Relaxed point defects in BaSnN2 (P212121)

Each is one defect in a periodic cell, named by the atoms that it adds and removes. Nearby atoms may have rearranged, and its site needn't be the most stable one. Unless it was free, the lattice is the bulk crystal's, which may come from another functional.

N in place of one Sn atom (Ba16N33Sn15, charge +1), loosely relaxed in r2SCAN+rVV10:
64
Lattice="6.0893 -6.1071 -7.8191 6.0893 6.1071 -7.8191 6.0893 -6.1071 7.8191" pbc="T T T"
N 10.665 -0.624 -12.162
N 13.774 -2.277 -11.309
Ba 9.305 1.368 -10.953
Sn 11.944 -1.442 -10.811
N 11.223 -2.785 -9.449
Ba 8.878 -1.562 -8.853
Sn 12.245 -4.5 -8.75
N 10.737 0.798 -8.34
N 10.613 -5.584 -8.076
N 16.681 -5.568 -8.055
N 7.563 -3.614 -7.6
N 13.654 -3.562 -7.582
N 7.549 2.541 -7.637
Sn 9.203 1.523 -6.954
Sn 9.186 -4.7 -6.868
Ba 5.886 -1.49 -6.864
Ba 11.958 -1.413 -6.899
Sn 15.25 -4.688 -6.833
Ba 5.843 4.531 -6.809
N 8.345 -0.271 -6.345
N 8.146 -6.377 -6.169
N 14.209 -6.255 -5.979
N 10.114 -3.294 -5.675
N 4.303 2.631 -5.268
Sn 15.065 -7.969 -5.108
Ba 6.276 -4.589 -5.031
Sn 9.129 -1.619 -4.966
Sn 9.072 -7.699 -4.885
Ba 12.326 -4.572 -4.893
Ba 6.492 1.433 -4.777
N 10.723 -0.535 -4.213
N 10.658 -6.637 -4.092
N 4.597 -0.689 -3.963
N 7.665 -2.515 -3.799
N 13.754 -2.524 -3.674
N 13.77 -8.628 -3.6
Sn 12.111 -1.443 -2.978
Sn 12.123 -7.541 -2.938
Sn 6.094 -1.563 -2.892
Ba 3.323 1.511 -2.866
Ba 9.434 1.504 -2.885
Ba 9.208 -4.584 -2.838
N 13.158 -5.894 -2.189
N 6.296 -5.216 -2.149
N 7.058 0.152 -2.14
N 11.146 -2.887 -1.848
N 11.186 -8.904 -1.667
N 5.175 -3.222 -1.474
N 5.443 -4.567 -1.378
Ba 2.81 -1.538 -1.085
Sn 12.222 -10.603 -0.979
Ba 8.91 -7.623 -0.99
Sn 12.22 -4.483 -1.029
Ba 8.947 -1.522 -0.97
N 10.592 -5.532 -0.269
N 7.989 -3.121 0.923
Ba 5.847 -1.604 0.99
Sn 9.356 -4.641 1.137
N 8.219 -6.334 1.699
N 10.135 -9.369 2.127
N 3.951 -3.333 2.27
Sn 9.078 -7.761 2.921
Ba 6.391 -4.557 2.909
N 7.037 -5.892 5.612

N in place of one Sn atom (Ba16N33Sn15, charge +3), loosely relaxed in r2SCAN+rVV10:
64
Lattice="6.0893 -6.1071 -7.8191 6.0893 6.1071 -7.8191 6.0893 -6.1071 7.8191" pbc="T T T"
N 10.819 -0.68 -12.148
N 13.819 -2.28 -11.294
Ba 9.335 1.405 -10.892
Sn 12.051 -1.377 -10.686
N 11.181 -2.834 -9.552
Sn 12.211 -4.493 -8.765
Ba 8.901 -1.598 -8.746
N 10.695 0.737 -8.322
N 10.572 -5.597 -8.126
N 16.607 -5.55 -8.086
N 7.525 -3.631 -7.564
N 13.584 -3.58 -7.541
N 7.458 2.512 -7.521
Sn 9.177 -4.707 -6.871
Ba 11.98 -1.418 -6.894
Sn 9.173 1.515 -6.908
Ba 5.847 4.643 -6.881
Sn 15.204 -4.684 -6.832
Ba 5.936 -1.5 -6.843
N 8.156 -6.34 -6.081
N 8.26 -0.162 -6.1
N 14.151 -6.189 -5.877
N 10.123 -3.228 -5.794
Ba 6.294 -4.544 -4.985
Sn 9.123 -7.69 -4.869
Sn 9.17 -1.622 -4.92
Sn 15.1 -7.667 -4.842
Ba 12.299 -4.476 -4.838
Ba 6.358 1.597 -4.836
N 10.822 -0.566 -4.231
N 10.753 -6.642 -4.137
N 4.683 -0.628 -4.079
N 7.726 -2.529 -3.739
N 13.843 -8.63 -3.542
N 13.866 -2.527 -3.549
Sn 12.175 -1.458 -2.952
Ba 9.42 1.419 -2.962
Sn 12.166 -7.526 -2.916
Ba 9.201 -4.667 -2.871
Sn 6.161 -1.484 -2.941
Ba 3.239 1.414 -2.825
N 7.072 0.212 -2.175
N 13.225 -5.924 -2.112
N 6.35 -5.293 -2.049
N 11.159 -2.958 -1.939
N 11.209 -8.971 -1.782
N 5.211 -3.294 -1.428
N 5.447 -4.628 -1.314
Sn 12.189 -10.609 -0.952
Ba 8.99 -7.835 -1.02
Sn 12.232 -4.487 -1.036
Ba 2.854 -1.618 -0.975
Ba 9 -1.589 -0.999
N 10.611 -5.655 -0.365
Sn 9.232 -4.946 0.92
N 8.098 -3.239 0.852
Ba 5.903 -1.542 0.982
N 9.535 -2.926 1.486
N 8.156 -6.357 1.885
N 10.144 -9.372 2.089
N 4.002 -3.279 2.191
Sn 9.139 -7.807 2.981
Ba 6.365 -4.498 2.968
N 7.063 -5.951 5.751

N in place of one Sn atom (Ba16N33Sn15, charge -1), loosely relaxed in r2SCAN+rVV10:
64
Lattice="6.0893 -6.1071 -7.8191 6.0893 6.1071 -7.8191 6.0893 -6.1071 7.8191" pbc="T T T"
N 10.838 -0.552 -12.023
N 13.906 -2.341 -11.271
Sn 12.186 -1.377 -10.672
Ba 9.776 1.511 -10.278
N 11.187 -2.864 -9.68
Sn 12.154 -4.476 -8.75
Ba 8.871 -1.721 -8.845
N 16.58 -5.537 -8.204
N 10.463 -5.508 -8.091
N 10.222 0.292 -7.989
N 13.529 -3.631 -7.478
N 7.41 -3.652 -7.433
N 7.406 2.484 -7.434
Sn 15.207 -4.722 -6.885
Ba 11.93 -1.352 -6.901
Ba 5.822 4.69 -6.881
Sn 9.126 -4.674 -6.773
Ba 5.977 -1.345 -6.797
Sn 9.061 1.359 -6.765
N 14.233 -6.415 -6.17
N 8.101 -6.276 -5.913
N 10.104 -3.242 -5.654
N 8.021 -0.043 -5.602
Sn 15.199 -7.703 -4.893
Ba 12.504 -4.533 -4.87
Ba 6.236 -4.41 -4.915
Sn 9.158 -7.697 -4.845
Sn 9.088 -1.621 -4.82
Ba 6.239 1.765 -4.817
N 4.743 -0.484 -4.418
N 10.813 -6.611 -4.225
N 10.781 -0.556 -4.207
N 13.842 -8.617 -3.659
N 7.696 -2.513 -3.562
N 13.877 -2.487 -3.582
Sn 12.205 -7.487 -2.987
Sn 12.179 -1.43 -2.984
Sn 6.017 -1.333 -2.973
Ba 3.261 1.377 -2.99
Ba 9.305 1.44 -3.006
Ba 9.348 -4.674 -2.919
N 13.243 -5.868 -2.176
N 7.049 0.287 -2.135
N 11.255 -8.963 -1.911
N 11.205 -2.837 -1.808
N 4.872 -2.385 -1.723
N 7.216 -5.997 -1.571
N 6.752 -4.806 -1.191
Sn 12.175 -10.565 -0.99
Sn 12.245 -4.477 -1.01
Ba 8.878 -1.624 -1.005
Ba 9.07 -7.888 -0.865
Ba 2.674 -1.531 -0.903
N 10.62 -5.622 -0.364
N 7.467 -4.048 -0.393
Ba 5.776 -1.699 0.688
Sn 9.179 -4.813 0.842
N 10.113 -9.301 1.924
N 8.123 -6.273 1.854
N 9.967 -3.204 1.877
N 3.98 -3.263 2.145
Sn 9.148 -7.747 2.941
Ba 6.27 -4.511 2.955
N 7.038 -5.832 5.614

N in place of one Sn atom (Ba16N33Sn15, charge -3), loosely relaxed in r2SCAN+rVV10:
64
Lattice="6.0893 -6.1071 -7.8191 6.0893 6.1071 -7.8191 6.0893 -6.1071 7.8191" pbc="T T T"
N 10.752 -0.49 -11.927
N 13.833 -2.5 -11.372
Sn 12.144 -1.464 -10.736
Ba 9.754 1.551 -10.268
N 11.182 -2.867 -9.561
Ba 8.872 -1.618 -8.771
Sn 12.194 -4.5 -8.723
N 16.65 -5.569 -8.135
N 10.569 -5.563 -7.97
N 10.369 0.368 -7.971
N 13.621 -3.625 -7.522
N 7.487 -3.656 -7.444
N 7.486 2.523 -7.447
Sn 15.254 -4.738 -6.854
Ba 11.956 -1.37 -6.893
Ba 5.855 -1.42 -6.79
Sn 9.122 1.374 -6.784
Ba 5.802 4.624 -6.77
Sn 9.177 -4.684 -6.745
N 14.257 -6.466 -6.192
N 8.125 -6.303 -5.931
N 8.037 -0.188 -5.913
N 10.15 -3.252 -5.621
Ba 12.527 -4.629 -4.883
Sn 9.075 -1.613 -4.883
Sn 9.13 -7.738 -4.824
Sn 15.207 -7.713 -4.831
Ba 6.28 -4.496 -4.823
Ba 6.341 1.587 -4.841
N 4.719 -0.523 -4.375
N 10.772 -6.664 -4.154
N 10.723 -0.542 -4.186
N 7.662 -2.463 -3.665
N 13.815 -8.597 -3.583
N 13.792 -2.502 -3.604
Ba 9.418 -4.584 -2.964
Sn 5.988 -1.371 -2.951
Sn 12.141 -1.411 -2.97
Ba 3.331 1.435 -2.996
Sn 12.17 -7.508 -2.912
Ba 9.348 1.478 -2.886
N 7.053 0.264 -2.151
N 7.213 -6.017 -2.09
N 13.174 -5.848 -2.131
N 11.215 -8.907 -1.723
N 6.612 -4.788 -1.75
N 11.236 -2.756 -1.688
N 4.749 -2.327 -1.717
N 7.404 -3.93 -1.222
Sn 12.206 -10.565 -0.951
Ba 8.845 -1.674 -1.008
Ba 8.974 -7.636 -0.855
Sn 12.218 -4.454 -0.924
Ba 2.606 -1.436 -0.903
N 10.577 -5.471 -0.162
Ba 5.792 -1.889 0.64
Sn 9.047 -4.511 0.977
N 8.156 -6.299 1.804
N 10.107 -9.383 2.081
N 4.003 -3.305 2.218
N 10.214 -3.253 2.354
Sn 9.108 -7.75 2.96
Ba 6.307 -4.545 2.998
N 7.012 -5.769 5.542

N in place of one Sn atom (Ba16N33Sn15, charge -5), loosely relaxed in r2SCAN+rVV10:
64
Lattice="6.0893 -6.1071 -7.8191 6.0893 6.1071 -7.8191 6.0893 -6.1071 7.8191" pbc="T T T"
N 10.717 -0.642 -12.209
N 13.596 -2.72 -11.455
Ba 9.272 1.301 -11.038
Sn 12.094 -1.329 -10.755
N 11.16 -2.722 -9.43
N 11.084 0.181 -9.221
Sn 12.245 -4.385 -8.831
Ba 8.821 -1.48 -8.802
N 10.622 -5.534 -8.108
N 16.659 -5.519 -8.094
N 7.52 -3.613 -7.543
N 13.623 -3.513 -7.543
N 7.573 2.45 -7.366
Sn 9.171 -4.719 -6.883
Sn 15.251 -4.639 -6.857
Ba 11.831 -1.355 -6.929
Ba 5.796 -1.513 -6.81
Sn 9.449 1.428 -6.831
Ba 5.876 4.559 -6.719
N 8.176 -6.417 -6.239
N 8.149 -0.379 -6.238
N 14.191 -6.228 -6.034
N 10.075 -3.31 -5.663
N 4.21 2.635 -5.3
Sn 15.076 -7.915 -5.114
Ba 12.37 -4.498 -4.997
Sn 9.032 -1.64 -4.907
Ba 6.486 1.386 -4.905
Ba 6.427 -4.561 -4.786
Sn 8.892 -7.561 -4.612
N 10.77 -6.557 -4.238
N 4.627 -0.568 -4.186
N 10.714 -0.595 -4.186
N 13.79 -8.532 -3.574
N 13.745 -2.457 -3.631
N 7.687 -2.424 -3.558
Sn 12.11 -7.457 -2.971
N 7.711 -6.149 -3.021
Ba 9.392 1.593 -2.966
Ba 9.519 -4.451 -2.897
Sn 12.122 -1.37 -2.899
Ba 3.369 1.55 -2.894
Sn 5.96 -1.403 -2.693
N 7.089 0.393 -2.271
N 13.097 -5.785 -2.189
N 11.199 -8.816 -1.669
N 11.296 -2.674 -1.529
N 5.295 -4.627 -1.419
Sn 12.203 -10.541 -0.978
Ba 8.844 -7.527 -1.011
N 4.353 -3.813 -0.979
Ba 2.792 -1.676 -0.988
Ba 8.828 -1.475 -0.984
Sn 12.295 -4.417 -0.867
N 10.584 -5.473 -0.246
N 7.901 -3.09 0.933
Ba 5.68 -1.642 0.98
Sn 9.274 -4.618 1.13
N 8.132 -6.332 1.662
N 10.09 -9.388 2.212
N 3.905 -3.179 2.452
Sn 9.064 -7.704 2.934
Ba 6.337 -4.495 2.97
N 7.046 -5.773 5.573

N in place of one Sn atom (Ba16N33Sn15, charge +2, atomic moments summing to 0.6 μB), loosely relaxed in r2SCAN+rVV10:
64
Lattice="6.0893 -6.1071 -7.8191 6.0893 6.1071 -7.8191 6.0893 -6.1071 7.8191" pbc="T T T"
N 10.71 -0.567 -12.048
N 13.788 -2.241 -11.292
Ba 9.318 1.467 -10.867
Sn 12.011 -1.368 -10.703
N 11.212 -2.78 -9.462
Sn 12.241 -4.493 -8.769
Ba 8.86 -1.553 -8.824
N 10.715 0.777 -8.355
N 10.614 -5.583 -8.092
N 16.685 -5.55 -8.097
N 7.569 -3.616 -7.586
N 7.537 2.535 -7.606
N 13.634 -3.61 -7.54
Sn 9.201 -4.698 -6.859
Ba 11.954 -1.438 -6.886
Sn 9.197 1.521 -6.932
Ba 5.84 4.578 -6.853
Sn 15.265 -4.714 -6.847
Ba 5.895 -1.517 -6.823
N 8.322 -0.255 -6.301
N 8.156 -6.379 -6.178
N 14.261 -6.399 -6.129
N 10.125 -3.299 -5.653
Ba 6.311 -4.579 -4.997
Sn 9.128 -1.623 -4.951
Sn 15.162 -7.805 -4.908
Sn 9.079 -7.689 -4.888
Ba 12.36 -4.576 -4.915
Ba 6.415 1.543 -4.828
N 10.728 -0.542 -4.201
N 10.685 -6.629 -4.131
N 4.593 -0.679 -4
N 7.667 -2.51 -3.776
N 13.749 -2.524 -3.65
N 13.755 -8.619 -3.635
Sn 12.111 -1.442 -2.959
Sn 12.116 -7.52 -2.934
Sn 6.096 -1.523 -2.906
Ba 3.304 1.499 -2.878
Ba 9.425 1.512 -2.916
Ba 9.228 -4.577 -2.831
N 13.173 -5.872 -2.218
N 7.054 0.204 -2.204
N 6.37 -5.203 -2.044
N 11.153 -2.866 -1.793
N 11.207 -8.899 -1.679
N 5.18 -3.242 -1.427
N 5.456 -4.577 -1.324
Sn 12.238 -10.588 -0.989
Ba 8.938 -7.697 -0.956
Sn 12.23 -4.485 -1.025
Ba 2.816 -1.531 -1.045
Ba 8.941 -1.498 -1.006
N 10.628 -5.584 -0.27
N 7.794 -3.433 0.55
Ba 5.839 -1.588 1.002
Sn 9.309 -4.731 1.054
N 8.208 -6.382 1.699
N 10.116 -9.424 2.168
N 10.217 -3.374 2.343
N 3.955 -3.337 2.285
Sn 9.07 -7.789 2.929
Ba 6.382 -4.577 2.937
N 7.058 -5.892 5.62

N in place of one Sn atom (Ba16N33Sn15, charge +4, atomic moments summing to 0.7 μB), loosely relaxed in r2SCAN+rVV10:
64
Lattice="6.0893 -6.1071 -7.8191 6.0893 6.1071 -7.8191 6.0893 -6.1071 7.8191" pbc="T T T"
N 10.792 -0.674 -12.138
N 13.785 -2.279 -11.325
Ba 9.364 1.465 -10.852
Sn 12.036 -1.374 -10.677
N 11.178 -2.816 -9.519
Sn 12.223 -4.491 -8.77
Ba 8.882 -1.571 -8.758
N 10.724 0.76 -8.315
N 10.594 -5.595 -8.109
N 16.627 -5.558 -8.097
N 7.543 -3.627 -7.585
N 13.609 -3.568 -7.566
N 7.478 2.52 -7.524
Sn 9.183 -4.703 -6.87
Sn 15.226 -4.667 -6.855
Ba 11.955 -1.443 -6.891
Sn 9.189 1.522 -6.904
Ba 5.937 -1.547 -6.836
Ba 5.835 4.63 -6.847
N 8.147 -6.361 -6.136
N 8.267 -0.17 -6.131
N 14.152 -6.234 -6.016
N 10.114 -3.257 -5.736
Ba 6.316 -4.564 -4.984
Sn 9.1 -7.689 -4.884
Ba 12.329 -4.503 -4.875
Sn 9.155 -1.619 -4.921
Sn 15.048 -7.572 -4.792
Ba 6.381 1.554 -4.833
N 10.734 -6.64 -4.157
N 10.793 -0.56 -4.211
N 4.652 -0.641 -4.068
N 7.717 -2.522 -3.731
N 13.809 -8.613 -3.556
N 13.827 -2.542 -3.548
Ba 9.414 1.453 -2.98
Sn 12.133 -7.512 -2.912
Ba 9.245 -4.634 -2.889
Sn 6.137 -1.498 -2.936
Sn 12.154 -1.451 -2.943
Ba 3.255 1.442 -2.831
N 13.223 -5.893 -2.179
N 7.06 0.212 -2.195
N 6.365 -5.276 -2.055
N 11.203 -8.967 -1.774
N 11.147 -2.903 -1.844
N 5.246 -3.267 -1.411
N 5.474 -4.609 -1.306
Ba 8.965 -7.826 -1.078
Sn 12.271 -4.463 -1.058
Sn 12.204 -10.609 -0.965
Ba 2.828 -1.581 -0.983
Ba 8.971 -1.498 -1.025
N 10.673 -5.677 -0.398
Sn 9.32 -5.087 0.935
N 8.261 -3.28 0.895
Ba 5.862 -1.546 0.982
N 9.422 -3.059 1.658
N 8.132 -6.381 1.883
N 10.137 -9.397 2.131
N 4.003 -3.287 2.22
Sn 9.115 -7.828 2.998
Ba 6.361 -4.539 2.99
N 7.063 -5.916 5.686

N in place of one Sn atom (Ba16N33Sn15, charge -2, atomic moments summing to 0.6 μB), loosely relaxed in r2SCAN+rVV10:
64
Lattice="6.0893 -6.1071 -7.8191 6.0893 6.1071 -7.8191 6.0893 -6.1071 7.8191" pbc="T T T"
N 10.853 -0.572 -12.013
N 13.892 -2.433 -11.332
Sn 12.221 -1.403 -10.669
Ba 9.811 1.482 -10.251
N 11.181 -2.921 -9.733
Ba 8.903 -1.736 -8.836
Sn 12.139 -4.488 -8.732
N 16.578 -5.522 -8.177
N 10.466 -5.533 -8.049
N 10.203 0.302 -7.964
N 13.526 -3.611 -7.488
N 7.408 -3.645 -7.427
N 7.378 2.488 -7.423
Sn 15.196 -4.705 -6.871
Ba 11.981 -1.289 -6.939
Ba 5.83 4.715 -6.868
Sn 9.122 -4.667 -6.758
Ba 5.989 -1.331 -6.772
Sn 9.041 1.379 -6.755
N 14.218 -6.385 -6.137
N 8.1 -6.253 -5.868
N 10.124 -3.197 -5.713
N 8.023 -0.004 -5.563
Sn 15.208 -7.693 -4.893
Ba 12.468 -4.538 -4.863
Ba 6.234 -4.42 -4.856
Sn 9.165 -7.696 -4.829
Sn 9.113 -1.599 -4.844
Ba 6.181 1.778 -4.848
N 4.756 -0.488 -4.407
N 10.805 -6.609 -4.179
N 10.799 -0.553 -4.196
N 13.868 -8.607 -3.636
N 7.7 -2.478 -3.616
N 13.884 -2.508 -3.567
Sn 12.219 -7.487 -2.975
Sn 12.192 -1.44 -2.976
Sn 6.03 -1.336 -2.97
Ba 3.25 1.351 -2.994
Ba 9.27 1.411 -2.993
Ba 9.267 -4.654 -2.9
N 13.239 -5.888 -2.116
N 7.053 0.247 -2.068
N 11.258 -9.003 -1.965
N 11.208 -2.841 -1.809
N 4.838 -2.377 -1.753
N 7.23 -6.097 -1.633
N 6.787 -4.8 -1.411
Sn 12.169 -10.565 -0.976
Sn 12.207 -4.487 -0.988
Ba 8.9 -1.634 -0.984
Ba 9.094 -7.863 -0.885
Ba 2.673 -1.541 -0.878
N 7.573 -4.013 -0.628
N 10.591 -5.613 -0.295
Ba 5.81 -1.775 0.624
Sn 9.069 -4.768 0.824
N 9.961 -3.17 1.84
N 10.122 -9.289 1.928
N 8.115 -6.241 1.946
N 3.991 -3.228 2.1
Sn 9.154 -7.749 2.962
Ba 6.239 -4.488 3.014
N 7.044 -5.856 5.663

N in place of one Sn atom (Ba16N33Sn15, charge -4, atomic moments summing to 0.6 μB), loosely relaxed in r2SCAN+rVV10:
64
Lattice="6.0893 -6.1071 -7.8191 6.0893 6.1071 -7.8191 6.0893 -6.1071 7.8191" pbc="T T T"
N 10.691 -0.626 -12.146
N 13.616 -2.73 -11.468
Ba 9.335 1.37 -10.973
Sn 12.097 -1.358 -10.757
N 11.178 -2.748 -9.45
N 11.098 0.161 -9.017
Ba 8.84 -1.534 -8.851
Sn 12.249 -4.411 -8.832
N 10.612 -5.542 -8.124
N 16.657 -5.517 -8.089
N 7.529 -3.616 -7.539
N 13.62 -3.526 -7.546
N 7.523 2.488 -7.408
Sn 9.18 -4.723 -6.881
Ba 11.869 -1.414 -6.9
Sn 15.252 -4.635 -6.848
Ba 5.825 -1.507 -6.812
Sn 9.326 1.495 -6.843
Ba 5.844 4.568 -6.731
N 8.184 -6.433 -6.25
N 8.26 -0.339 -6.324
N 14.198 -6.224 -6.025
N 10.086 -3.321 -5.657
N 4.219 2.659 -5.311
Sn 15.07 -7.903 -5.098
Ba 12.387 -4.524 -4.957
Sn 9.066 -1.627 -4.939
Ba 6.471 1.388 -4.907
Ba 6.418 -4.58 -4.842
Sn 8.887 -7.575 -4.626
N 10.746 -6.592 -4.22
N 10.731 -0.578 -4.218
N 4.627 -0.544 -4.22
N 7.651 -2.396 -3.66
N 13.774 -8.55 -3.582
N 13.757 -2.451 -3.638
Sn 12.112 -7.463 -2.955
N 7.659 -6.143 -3.007
Ba 9.472 -4.453 -2.922
Sn 12.123 -1.369 -2.918
Ba 3.365 1.544 -2.916
Ba 9.397 1.582 -2.949
Sn 5.939 -1.415 -2.75
N 7.076 0.358 -2.277
N 13.123 -5.777 -2.212
N 11.204 -8.813 -1.649
N 11.264 -2.679 -1.576
N 5.265 -4.655 -1.263
Sn 12.206 -10.543 -0.974
Ba 8.848 -7.519 -1.013
Ba 2.78 -1.611 -0.994
Ba 8.815 -1.47 -0.986
Sn 12.266 -4.412 -0.914
N 4.397 -3.806 -0.754
N 10.588 -5.476 -0.252
N 7.901 -3.083 0.922
Ba 5.688 -1.628 0.989
Sn 9.28 -4.605 1.119
N 8.137 -6.317 1.654
N 10.099 -9.378 2.207
N 3.919 -3.227 2.426
Sn 9.067 -7.694 2.915
Ba 6.351 -4.496 2.944
N 7.044 -5.778 5.576

Ba in place of one N atom (Ba17N31Sn16, charge +1), loosely relaxed in r2SCAN+rVV10:
64
Lattice="6.0893 -6.1071 -7.8191 6.0893 6.1071 -7.8191 6.0893 -6.1071 7.8191" pbc="T T T"
N 10.776 -0.587 -12.151
N 13.795 -2.717 -11.672
Sn 12.316 -1.416 -10.956
Ba 9.336 1.508 -10.845
N 11.275 -2.663 -9.572
Sn 12.272 -4.329 -8.826
Ba 8.964 -1.519 -8.799
N 10.385 0.964 -8.478
N 16.721 -5.582 -8.018
N 10.723 -5.427 -7.961
N 13.751 -3.546 -7.621
N 7.61 -3.622 -7.537
N 7.452 2.466 -7.517
Sn 9.177 1.456 -6.924
Sn 9.212 -4.712 -6.787
Sn 15.289 -4.68 -6.82
Ba 5.912 -1.504 -6.83
Ba 5.823 4.566 -6.818
N 8.217 -6.429 -6.157
N 8.27 -0.295 -6.178
N 14.228 -6.356 -6.137
Ba 12.086 -2.268 -5.961
N 9.921 -3.51 -5.269
Ba 6.304 1.575 -5.065
Ba 6.346 -4.58 -5.027
Sn 9.116 -7.83 -4.939
Sn 15.186 -7.747 -4.928
Sn 9.041 -1.648 -4.828
Ba 12.364 -5.07 -4.695
N 4.606 -0.407 -4.353
N 10.729 -0.636 -4.109
N 10.597 -6.804 -3.905
N 13.661 -2.528 -3.771
N 13.795 -8.623 -3.67
N 7.548 -2.382 -3.599
Sn 6.012 -1.091 -3.029
Ba 9.414 1.475 -3.016
Ba 9.247 -4.606 -2.854
Ba 3.347 1.564 -2.903
Sn 12.168 -7.654 -2.846
Sn 12.117 -1.449 -2.805
N 7.096 0.47 -2.294
N 13.146 -5.925 -2.176
N 11.29 -9.053 -1.674
N 11.137 -2.868 -1.684
Sn 6.114 -3.86 -1.647
N 5.05 -2.163 -1.606
Ba 9.136 -7.834 -1.131
Sn 12.187 -4.529 -0.965
Ba 8.867 -1.457 -1.001
Sn 12.293 -10.667 -0.904
Ba 2.729 -1.526 -0.876
Ba 6.362 -6.374 -0.288
N 10.551 -5.629 -0.288
N 7.509 -3.695 0.009
Sn 9.142 -4.702 0.909
Ba 5.851 -1.601 0.903
N 8.097 -6.343 1.737
N 4.106 -3.339 2.128
N 10.033 -3.317 2.116
N 10.141 -9.365 2.184
Sn 9.11 -7.707 2.928
Ba 6.349 -4.598 2.987
N 7.114 -5.897 5.636

Ba in place of one N atom (Ba17N31Sn16, charge +5), relaxed in r2SCAN+rVV10:
64
Lattice="6.0893 -6.1071 -7.8191 6.0893 6.1071 -7.8191 6.0893 -6.1071 7.8191" pbc="T T T"
N 10.512 -0.526 -11.739
N 13.488 -2.655 -11.406
Ba 9.471 1.909 -10.804
Sn 11.972 -1.497 -10.64
N 10.974 -2.858 -9.321
Ba 8.945 -0.865 -9.32
Sn 12.191 -4.503 -8.681
N 16.675 -5.501 -8.055
N 10.73 0.623 -8.014
Ba 8.869 -3.604 -7.8
N 10.695 -5.604 -7.675
N 13.666 -3.528 -7.636
N 7.648 2.401 -7.535
Sn 15.242 -4.619 -6.854
Ba 5.782 -1.477 -6.811
Ba 11.866 -1.476 -6.802
Sn 9.231 1.283 -6.794
Ba 5.789 4.573 -6.842
N 8.405 -0.673 -6.441
N 14.231 -6.326 -6.224
N 8.103 -6.423 -6.071
Sn 9.914 -5.493 -5.768
N 10.07 -3.478 -5.411
Ba 6.325 1.455 -5.061
Sn 15.114 -7.666 -4.94
Sn 8.792 -8.009 -4.848
Ba 6.335 -4.698 -4.755
Ba 12.686 -4.335 -4.835
Sn 9.094 -1.705 -4.772
N 4.655 -0.557 -4.285
N 10.404 -6.737 -4.156
N 10.656 -0.536 -4.044
N 13.616 -8.555 -3.802
N 7.602 -2.51 -3.625
N 13.807 -2.273 -3.589
Ba 3.355 1.542 -3.234
Sn 12.076 -7.419 -3.049
Sn 5.98 -1.403 -2.94
Sn 12.124 -1.36 -2.85
Ba 9.134 1.506 -2.869
Ba 9.355 -4.472 -2.615
N 12.973 -5.642 -2.479
N 7.011 -5.923 -2.269
N 6.901 0.302 -2.221
N 11.288 -8.704 -1.598
N 5.13 -2.739 -1.623
N 11.274 -2.677 -1.537
Sn 11.942 -10.579 -1.259
Ba 8.84 -7.551 -0.969
Sn 6.193 -4.461 -1.044
Sn 12.269 -4.419 -0.97
Ba 8.845 -1.424 -1.021
Ba 2.81 -1.463 -0.858
N 10.709 -5.522 -0.154
N 7.714 -3.594 0.034
Sn 9.222 -4.629 0.966
Ba 5.965 -1.748 1.013
N 8.131 -6.283 1.633
N 10.1 -3.252 2.246
N 10.062 -9.406 2.251
N 3.881 -3.478 2.402
Sn 9.064 -7.646 2.846
Ba 6.269 -4.636 2.901
N 7.134 -5.716 5.644

Ba in place of one N atom (Ba17N31Sn16, charge +2, atomic moments summing to 0.7 μB), loosely relaxed in r2SCAN+rVV10:
64
Lattice="6.0893 -6.1071 -7.8191 6.0893 6.1071 -7.8191 6.0893 -6.1071 7.8191" pbc="T T T"
N 10.733 -0.557 -12.173
N 13.787 -2.57 -11.565
Sn 12.138 -1.486 -10.981
Ba 9.328 1.535 -10.824
N 11.239 -2.68 -9.538
Sn 12.275 -4.355 -8.816
Ba 8.941 -1.51 -8.773
N 10.443 0.961 -8.453
N 16.715 -5.571 -8.035
N 10.723 -5.453 -7.97
N 13.748 -3.534 -7.638
N 7.616 -3.618 -7.54
N 7.474 2.467 -7.516
Sn 9.194 1.457 -6.92
Ba 5.811 4.566 -6.856
Sn 9.218 -4.71 -6.796
Sn 15.285 -4.672 -6.835
Ba 5.911 -1.495 -6.822
N 8.201 -6.417 -6.164
N 14.228 -6.368 -6.183
N 8.275 -0.286 -6.172
Ba 12.095 -2.286 -5.926
N 9.928 -3.512 -5.281
Ba 6.341 -4.551 -5.058
Sn 15.155 -7.756 -4.958
Ba 6.35 1.58 -5.044
Sn 9.113 -7.789 -4.94
Sn 9.041 -1.654 -4.832
Ba 12.385 -5.099 -4.713
N 4.619 -0.397 -4.367
N 10.718 -0.641 -4.09
N 10.597 -6.795 -3.897
N 13.673 -2.52 -3.752
N 13.786 -8.621 -3.681
N 7.543 -2.397 -3.608
Sn 6.011 -1.103 -3.042
Ba 9.421 1.474 -3.005
Ba 9.299 -4.58 -2.854
Ba 3.33 1.549 -2.909
Sn 12.17 -7.65 -2.845
Sn 12.118 -1.448 -2.794
N 7.082 0.486 -2.334
N 13.152 -5.921 -2.178
N 11.295 -9.052 -1.679
Sn 6.14 -3.905 -1.65
N 11.146 -2.865 -1.666
N 5.059 -2.215 -1.641
Ba 9.17 -7.826 -1.144
Sn 12.202 -4.527 -0.958
Ba 8.861 -1.455 -1.019
Sn 12.299 -10.662 -0.904
Ba 2.738 -1.518 -0.888
Ba 6.397 -6.417 -0.267
N 10.568 -5.629 -0.277
N 7.53 -3.728 -0.023
Sn 9.16 -4.707 0.918
Ba 5.845 -1.645 0.893
N 8.095 -6.33 1.753
N 10.05 -3.314 2.126
N 10.128 -9.36 2.178
N 4.061 -3.342 2.184
Sn 9.114 -7.699 2.933
Ba 6.341 -4.607 3.005
N 7.111 -5.892 5.633
